Relaxed structures: Pbca PdS2(001) on Fm-3m NaCl(100)

1 cell of PdS2(001) on 2 of NaCl(100), with [010] along [001]; the film is strained by +1.3% and −0.1% in the plane and −1.4% along its normal. The learned potential PET-MAD placed the film on the substrate, for up to three pairs of terminations. DFT then relaxed up to 6 Å on each side of the interface, with the rest of the substrate held and the rest of the film rigid, and the same atoms of each slab alone.

The interface (14 Cl, 14 Na, 12 Pd and 24 S atoms), relaxed in r2SCAN+rVV10:
64
Lattice="3.9255 3.9255 0 -3.9255 3.9255 0 0 0 53.76" pbc="T T F"
Cl -1.96 1.96 7.234
Cl -1.96 5.886 7.234
Na -3.922 3.925 7.34
Na 0.003 3.925 7.34
Na -1.952 1.968 10.048
Na -1.952 5.893 10.048
Cl -3.923 3.925 10.079
Cl 0.002 3.925 10.079
Na 0 0 12.846
Cl -1.963 1.963 12.846
Cl 1.963 1.963 12.846
Na 0 3.926 12.846
Cl 0 0 15.622
Na -1.963 1.963 15.622
Na 1.963 1.963 15.622
Cl 0 3.926 15.622
Na 0 0 18.398
Cl -1.963 1.963 18.398
Cl 1.963 1.963 18.398
Na 0 3.926 18.398
Cl 0 0.005 21.167
Na -1.963 1.968 21.189
Cl 0.004 3.927 21.167
Na -1.959 5.889 21.189
Na -3.914 3.931 23.9
Na 0.007 3.936 23.9
Cl -1.973 1.976 23.992
Cl -1.949 5.878 23.991
S 0.388 3.472 26.809
S 3.477 4.309 26.809
Pd -1.558 2.362 27.416
Pd -1.559 6.289 27.416
S -2.66 4.336 28.008
S 0.414 5.186 28.008
S -0.7 2.383 30.515
S 2.385 3.222 30.516
Pd -3.515 4.332 31.118
Pd 0.41 4.334 31.119
S -1.567 5.444 31.726
S 1.523 6.282 31.726
S 0.394 3.479 34.239
S 3.487 4.316 34.239
Pd -1.552 2.366 34.843
Pd -1.552 6.293 34.843
S -2.666 4.34 35.447
S 0.422 5.18 35.445
S -0.703 2.381 37.959
S 2.386 3.217 37.957
Pd -3.517 4.332 38.561
Pd 0.41 4.332 38.56
S -1.567 5.444 39.164
S 1.523 6.282 39.163
S 0.394 3.479 41.677
S 3.487 4.316 41.676
Pd -1.552 2.366 42.281
Pd -1.552 6.293 42.281
S -2.664 4.341 42.876
S 0.421 5.182 42.876
S -0.706 2.375 45.357
S 2.38 3.211 45.355
Pd -3.513 4.319 45.922
Pd 0.402 4.333 45.922
S -1.575 5.436 46.561
S 1.518 6.27 46.562

The strained slab of Pbca PdS2(001) alone (12 Pd and 24 S atoms), relaxed in r2SCAN+rVV10:
36
Lattice="3.9255 3.9255 0 -3.9255 3.9255 0 0 0 33.6" pbc="T T F"
S 0.397 3.49 6.91
S 3.482 4.33 6.911
Pd -1.539 2.376 7.56
Pd 2.368 2.394 7.559
S -2.663 4.359 8.123
S 0.426 5.196 8.123
S -0.698 2.385 10.614
S 2.388 3.223 10.615
Pd -3.511 4.333 11.214
Pd 0.412 4.337 11.214
S -1.565 5.445 11.823
S 1.525 6.284 11.823
S 0.397 3.481 14.336
S 3.489 4.318 14.336
Pd -1.549 2.367 14.94
Pd -1.55 6.295 14.94
S -2.663 4.342 15.543
S 0.425 5.181 15.542
S -0.701 2.383 18.055
S 2.388 3.219 18.055
Pd -3.515 4.333 18.658
Pd 0.413 4.333 18.657
S -1.565 5.445 19.261
S 1.525 6.284 19.261
S 0.397 3.481 21.774
S 3.489 4.318 21.773
Pd -1.549 2.367 22.378
Pd -1.55 6.295 22.378
S -2.661 4.343 22.973
S 0.423 5.183 22.973
S -0.703 2.377 25.454
S 2.383 3.213 25.452
Pd -3.511 4.321 26.019
Pd 0.405 4.335 26.018
S -1.572 5.438 26.658
S 1.52 6.272 26.659
